Relaxed crystal structures

Pt3B2S6 (P6/m), relaxed in r2SCAN:
{"group": "P6/m", "cell": {"a": 9.237, "c": 3.498}, "sites": [["Pt", "3g", 0.5, 0, 0.5], ["B", "2c", "1/3", "2/3", 0], ["S", "6j", 0.4576, 0.1447, 0]]}

BePtS2 (P-4m2), relaxed in r2SCAN:
{"group": "P-4m2", "cell": {"a": 3.488, "c": 10.879}, "sites": [["S", "1a", 0, 0, 0], ["Pt", "2g", 0, 0.5, 0.1386], ["S", "2e", 0, 0, 0.2822], ["Be", "2g", 0, 0.5, 0.6107], ["S", "1c", 0.5, 0.5, 0.5]]}

Pt3IrS8 (P2/m), relaxed in r2SCAN:
{"group": "P2/m", "cell": {"a": 22.422, "b": 3.564, "c": 5.79, "beta": 87.97}, "sites": [["Pt", "1a", 0, 0, 0], ["Pt", "1d", 0.5, 0, 0], ["Ir", "2n", 0.102, 0.5, 0.4969], ["Pt", "2m", 0.2368, 0, 0.3308], ["Pt", "2n", 0.3685, 0.5, 0.1646], ["S", "2m", 0.0456, 0, 0.3725], ["S", "2n", 0.0635, 0.5, 0.8751], ["S", "2m", 0.1638, 0, 0.6357], ["S", "2n", 0.1775, 0.5, 0.1866], ["S", "2n", 0.2961, 0.5, 0.4766], ["S", "2m", 0.3095, 0, 0.0185], ["S", "2m", 0.4274, 0, 0.3116], ["S", "2n", 0.4412, 0.5, 0.8527]]}

Pt4AsS7 (P2/m), relaxed in r2SCAN:
{"group": "P2/m", "cell": {"a": 22.336, "b": 3.583, "c": 5.99, "beta": 88.52}, "sites": [["Pt", "1a", 0, 0, 0], ["Pt", "1d", 0.5, 0, 0], ["Pt", "2n", 0.108, 0.5, 0.5236], ["Pt", "2m", 0.2403, 0, 0.353], ["Pt", "2n", 0.3702, 0.5, 0.1761], ["As", "2m", 0.0453, 0, 0.3812], ["S", "2n", 0.0646, 0.5, 0.8894], ["S", "2m", 0.1723, 0, 0.665], ["S", "2n", 0.1798, 0.5, 0.2184], ["S", "2n", 0.3011, 0.5, 0.4862], ["S", "2m", 0.3096, 0, 0.042], ["S", "2m", 0.4307, 0, 0.3103], ["S", "2n", 0.4395, 0.5, 0.8655]]}

Pt8AsS15 (P2/m), relaxed in r2SCAN:
{"group": "P2/m", "cell": {"a": 45.572, "b": 3.563, "c": 6.027, "beta": 91.56}, "sites": [["Pt", "1a", 0, 0, 0], ["Pt", "1g", 0.5, 0, 0.5], ["Pt", "2n", 0.053, 0.5, 0.545], ["Pt", "2m", 0.1179, 0, 0.4013], ["Pt", "2n", 0.1816, 0.5, 0.2503], ["Pt", "2m", 0.2453, 0, 0.0999], ["Pt", "2n", 0.309, 0.5, 0.95], ["Pt", "2m", 0.3726, 0, 0.8002], ["Pt", "2n", 0.4363, 0.5, 0.6501], ["As", "2m", 0.0221, 0, 0.3897], ["S", "2n", 0.0318, 0.5, 0.9015], ["S", "2m", 0.0847, 0, 0.6991], ["S", "2n", 0.0881, 0.5, 0.2555], ["S", "2n", 0.1478, 0.5, 0.5459], ["S", "2m", 0.1517, 0, 0.1049], ["S", "2m", 0.2114, 0, 0.3957], ["S", "2n", 0.2154, 0.5, 0.9542], ["S", "2n", 0.2751, 0.5, 0.2457], ["S", "2m", 0.2791, 0, 0.8042], ["S", "2m", 0.3388, 0, 0.0958], ["S", "2n", 0.3428, 0.5, 0.6544], ["S", "2n", 0.4025, 0.5, 0.9459], ["S", "2m", 0.4065, 0, 0.5044], ["S", "2m", 0.4662, 0, 0.7958], ["S", "2n", 0.4702, 0.5, 0.3543]]}

Pt6AsS11 (P2/m), relaxed in r2SCAN:
{"group": "P2/m", "cell": {"a": 34.052, "b": 3.569, "c": 6.011, "beta": 85.48}, "sites": [["Pt", "1a", 0, 0, 0], ["Pt", "1g", 0.5, 0, 0.5], ["Pt", "2n", 0.0711, 0.5, 0.5024], ["Pt", "2m", 0.1582, 0, 0.3063], ["Pt", "2n", 0.2437, 0.5, 0.1041], ["Pt", "2m", 0.3291, 0, 0.9025], ["Pt", "2n", 0.4146, 0.5, 0.7012], ["As", "2m", 0.0297, 0, 0.372], ["S", "2n", 0.0426, 0.5, 0.8763], ["S", "2m", 0.1135, 0, 0.6312], ["S", "2n", 0.1183, 0.5, 0.184], ["S", "2n", 0.1983, 0.5, 0.4272], ["S", "2m", 0.2037, 0, 0.9822], ["S", "2m", 0.2837, 0, 0.2259], ["S", "2n", 0.2892, 0.5, 0.7802], ["S", "2n", 0.3691, 0.5, 0.0246], ["S", "2m", 0.3746, 0, 0.579], ["S", "2m", 0.4545, 0, 0.8234], ["S", "2n", 0.4601, 0.5, 0.3778]]}

Pt6SbS11 (P2/m), relaxed in r2SCAN:
{"group": "P2/m", "cell": {"a": 34.443, "b": 3.584, "c": 6.189, "beta": 94.61}, "sites": [["Pt", "1a", 0, 0, 0], ["Pt", "1d", 0.5, 0, 0], ["Pt", "2n", 0.0777, 0.5, 0.6017], ["Pt", "2m", 0.1637, 0, 0.4971], ["Pt", "2n", 0.248, 0.5, 0.3763], ["Pt", "2m", 0.332, 0, 0.2519], ["Pt", "2n", 0.416, 0.5, 0.1262], ["Sb", "2m", 0.0347, 0, 0.4], ["S", "2n", 0.0437, 0.5, 0.9249], ["S", "2m", 0.1191, 0, 0.775], ["S", "2n", 0.1248, 0.5, 0.3413], ["S", "2n", 0.2031, 0.5, 0.6508], ["S", "2m", 0.2086, 0, 0.2228], ["S", "2m", 0.2875, 0, 0.5286], ["S", "2n", 0.2925, 0.5, 0.0999], ["S", "2n", 0.3716, 0.5, 0.4035], ["S", "2m", 0.3765, 0, 0.9748], ["S", "2m", 0.4557, 0, 0.2775], ["S", "2n", 0.4604, 0.5, 0.8487]]}

Pt7AsS13 (P2/m), relaxed in r2SCAN:
{"group": "P2/m", "cell": {"a": 39.767, "b": 3.566, "c": 6.019, "beta": 88.92}, "sites": [["Pt", "1a", 0, 0, 0], ["Pt", "1h", 0.5, 0.5, 0.5], ["Pt", "2n", 0.0607, 0.5, 0.5265], ["Pt", "2m", 0.135, 0, 0.3601], ["Pt", "2n", 0.2081, 0.5, 0.1866], ["Pt", "2m", 0.281, 0, 0.014], ["Pt", "2n", 0.354, 0.5, 0.8423], ["Pt", "2m", 0.427, 0, 0.6711], ["As", "2m", 0.0254, 0, 0.3821], ["S", "2n", 0.0364, 0.5, 0.8906], ["S", "2m", 0.097, 0, 0.6697], ["S", "2n", 0.1009, 0.5, 0.2244], ["S", "2n", 0.1694, 0.5, 0.4942], ["S", "2m", 0.1738, 0, 0.0514], ["S", "2m", 0.2422, 0, 0.3217], ["S", "2n", 0.2469, 0.5, 0.8784], ["S", "2n", 0.3151, 0.5, 0.1497], ["S", "2m", 0.3199, 0, 0.7064], ["S", "2m", 0.3881, 0, 0.9783], ["S", "2n", 0.3929, 0.5, 0.535], ["S", "2n", 0.4611, 0.5, 0.8072], ["S", "2m", 0.4659, 0, 0.3639]]}

Pt13As2S24 (C2/m), relaxed in r2SCAN:
{"group": "C2/m", "cell": {"a": 73.795, "b": 3.567, "c": 6.015, "beta": 87.32}, "sites": [["Pt", "2a", 0, 0, 0], ["Pt", "4i", 0.5327, 0, 0.5153], ["Pt", "4i", 0.0728, 0, 0.3351], ["Pt", "4i", 0.6122, 0, 0.1482], ["Pt", "4i", 0.1516, 0, 0.9622], ["Pt", "4i", 0.6909, 0, 0.7771], ["Pt", "4i", 0.2303, 0, 0.5923], ["As", "4i", 0.0137, 0, 0.3774], ["S", "4i", 0.5196, 0, 0.884], ["S", "4i", 0.0523, 0, 0.6518], ["S", "4i", 0.5545, 0, 0.2056], ["S", "4i", 0.5913, 0, 0.463], ["S", "4i", 0.0938, 0, 0.0192], ["S", "4i", 0.1306, 0, 0.2771], ["S", "4i", 0.6332, 0, 0.8327], ["S", "4i", 0.67, 0, 0.0917], ["S", "4i", 0.1725, 0, 0.6473], ["S", "4i", 0.2093, 0, 0.9069], ["S", "4i", 0.7119, 0, 0.4625], ["S", "4i", 0.7487, 0, 0.7222]]}

Pt6AsS11 (P2/m), relaxed in r2SCAN:
{"group": "P2/m", "cell": {"a": 36.706, "b": 3.579, "c": 5.23, "beta": 91.31}, "sites": [["Pt", "1a", 0, 0, 0], ["Pt", "1g", 0.5, 0, 0.5], ["Pt", "2n", 0.079, 0.5, 0.4572], ["Pt", "2m", 0.1637, 0, 0.4552], ["Pt", "2n", 0.2479, 0.5, 0.4658], ["Pt", "2m", 0.332, 0, 0.477], ["Pt", "2n", 0.416, 0.5, 0.4885], ["As", "2n", 0.0206, 0.5, 0.6896], ["S", "2m", 0.0593, 0, 0.1867], ["S", "2m", 0.1084, 0, 0.6861], ["S", "2n", 0.136, 0.5, 0.2199], ["S", "2n", 0.1919, 0.5, 0.6911], ["S", "2m", 0.22, 0, 0.229], ["S", "2m", 0.276, 0, 0.7022], ["S", "2n", 0.3039, 0.5, 0.2408], ["S", "2n", 0.36, 0.5, 0.7135], ["S", "2m", 0.388, 0, 0.252], ["S", "2m", 0.444, 0, 0.725], ["S", "2n", 0.472, 0.5, 0.2636]]}

Pt6AsS11 (P2/m), relaxed in r2SCAN:
{"group": "P2/m", "cell": {"a": 33.411, "b": 3.568, "c": 6.606, "beta": 96.23}, "sites": [["Pt", "1a", 0, 0, 0], ["Pt", "1g", 0.5, 0, 0.5], ["Pt", "2n", 0.0753, 0.5, 0.3531], ["Pt", "2m", 0.1597, 0, 0.6006], ["Pt", "2n", 0.2442, 0.5, 0.8344], ["Pt", "2m", 0.3292, 0, 0.0597], ["Pt", "2n", 0.4145, 0.5, 0.2807], ["As", "2m", 0.0254, 0, 0.3751], ["S", "2n", 0.047, 0.5, 1.0065], ["S", "2n", 0.1157, 0.5, 0.6778], ["S", "2m", 0.1211, 0, 0.2783], ["S", "2m", 0.2012, 0, 0.921], ["S", "2n", 0.2028, 0.5, 0.5179], ["S", "2n", 0.2867, 0.5, 0.1504], ["S", "2m", 0.2867, 0, 0.7454], ["S", "2m", 0.3723, 0, 0.3734], ["S", "2n", 0.3715, 0.5, 0.9677], ["S", "2n", 0.4579, 0.5, 0.5934], ["S", "2m", 0.4567, 0, 0.1875]]}
